Relaxed surfaces of SnSbGeP (P4mm)

Miller indices refer to the conventional cell with roughly a = 3.9 Å, c = 6.0 Å. A slab's termination, or an adsorbate's site, needn't be the most stable one. Unless it was free, the lattice is the bulk crystal's, which may come from another functional.

A (110) slab (6 Ge, 6 P, 6 Sb and 6 Sn atoms), relaxed in r2SCAN+rVV10:
24
Lattice="5.5216 0 0 0 6.2014 0 0 0 28.0839" pbc="T T F"
Sb 2.761 2.974 6.945
Ge 0 3.492 7.257
P 0 5.833 7.279
Sn 2.761 6.2 7.281
Ge 2.761 3.408 9.715
Sb 0 2.844 9.905
P 2.761 5.789 9.903
Sn 0 6.155 9.891
Sb 2.761 2.835 12.655
Ge 0 3.394 12.68
P 0 5.775 12.673
Sn 2.761 6.108 12.68
Sb 0 2.835 15.429
Ge 2.761 3.394 15.404
P 2.761 5.775 15.411
Sn 0 6.108 15.404
Sb 2.761 2.844 18.179
P 0 5.789 18.181
Sn 2.761 6.155 18.193
Ge 0 3.408 18.369
Ge 2.761 3.492 20.827
P 2.761 5.833 20.805
Sn 0 6.2 20.803
Sb 0 2.974 21.138

A (001) slab (3 Ge, 3 P, 3 Sb and 3 Sn atoms), relaxed in r2SCAN+rVV10 with the first 4 atoms held:
12
Lattice="3.9043 0 0 0 3.9043 0 0 0 29.963" pbc="T T F"
Sb 0 0 13.341
Ge 1.952 1.952 13.901
P 1.952 1.952 16.274
Sn 0 0 16.622
Sb 0 0 7.179
Ge 1.952 1.952 7.928
Sn 0 0 10.348
P 1.952 1.952 10.288
Sb 0 0 19.586
Ge 1.952 1.952 20.163
Sn 0 0 22.547
P 1.952 1.952 22.563

A (100) slab (8 Ge, 8 P, 8 Sb and 8 Sn atoms), relaxed in r2SCAN+rVV10:
32
Lattice="6.2014 0 0 0 7.8087 0 0 0 29.8973" pbc="T T F"
Sb 3.047 0 7.066
Sn 0.012 0 7.339
Ge 3.488 1.747 9.112
Ge 3.488 6.061 9.112
P 5.831 1.821 9.225
P 5.831 5.988 9.225
Sb 2.879 3.904 10.876
Sn 6.134 3.904 10.913
Sb 2.833 0 11.117
Sn 6.178 0 11.101
Ge 3.386 2.011 12.98
P 5.746 1.956 13.048
Ge 3.386 5.798 12.98
P 5.746 5.853 13.048
Sb 2.804 0 14.915
Sn 6.094 0 14.941
Sb 2.804 3.904 14.983
Sn 6.094 3.904 14.957
P 5.746 1.948 16.849
P 5.746 5.86 16.849
Ge 3.386 1.894 16.917
Ge 3.386 5.915 16.917
Sb 2.833 3.904 18.781
Sn 6.178 3.904 18.796
Sb 2.879 0 19.021
Sn 6.134 0 18.984
P 5.831 2.083 20.672
P 5.831 5.725 20.672
Ge 3.488 2.157 20.785
Ge 3.488 5.652 20.785
Sn 0.012 3.904 22.559
Sb 3.047 3.904 22.831

A (210) slab (14 Ge, 14 P, 14 Sb and 14 Sn atoms), relaxed in r2SCAN+rVV10:
56
Lattice="8.7303 0 0 0 12.4028 0 0 0 26.5025" pbc="T T F"
Ge 1.164 8.887 6.909
P 1.131 6.559 7.264
Sb 3.602 3.292 7.811
Sn 3.539 0.055 8.03
Sb 3.547 9.537 8.2
Sn 3.42 6.109 8.371
P 5.963 0.4 9.017
P 6.07 6.587 9.013
Ge 5.924 2.741 9.051
Ge 6.104 8.927 9.051
Sb 0.047 9.538 9.384
Sb 8.657 3.283 9.568
Sn 0.003 6.231 9.627
Sn 8.655 0.073 9.759
Ge 2.651 2.824 10.355
P 2.643 0.447 10.5
Ge 2.617 8.961 10.689
P 2.603 6.604 10.809
Sn 5.276 6.292 11.541
Sn 5.206 12.388 11.502
Sb 5.182 3.4 11.601
Sb 5.274 9.496 11.554
Ge 7.869 2.801 12.158
P 7.859 0.415 12.256
Ge 7.92 8.996 12.322
P 7.858 6.636 12.433
Sn 1.766 0.12 13.135
Sb 1.789 9.565 13.243
Sb 1.703 3.364 13.259
Sn 1.726 6.321 13.367
P 4.365 0.434 14.07
Ge 4.303 2.795 14.18
P 4.364 6.616 14.247
Ge 4.354 9.003 14.345
Sb 6.948 3.295 14.949
Sb 7.04 9.602 14.902
Sn 6.946 0.091 14.961
Sn 7.016 6.186 15
P 0.889 0.402 15.693
Ge 0.875 2.76 15.813
P 0.849 6.649 16.003
Ge 0.841 9.026 16.147
Sn 3.567 6.274 16.743
Sn 3.489 0.03 16.876
Sb 3.565 9.485 16.934
Sb 3.445 3.337 17.118
P 6.152 0.386 17.489
Ge 6.119 2.726 17.452
P 6.259 6.602 17.485
Ge 6.298 8.943 17.451
Sn 0.072 12.31 18.131
Sb 8.675 3.336 18.303
Sn 8.683 6.257 18.473
Sb 8.62 9.493 18.691
P 2.361 0.357 19.238
Ge 2.329 2.685 19.593
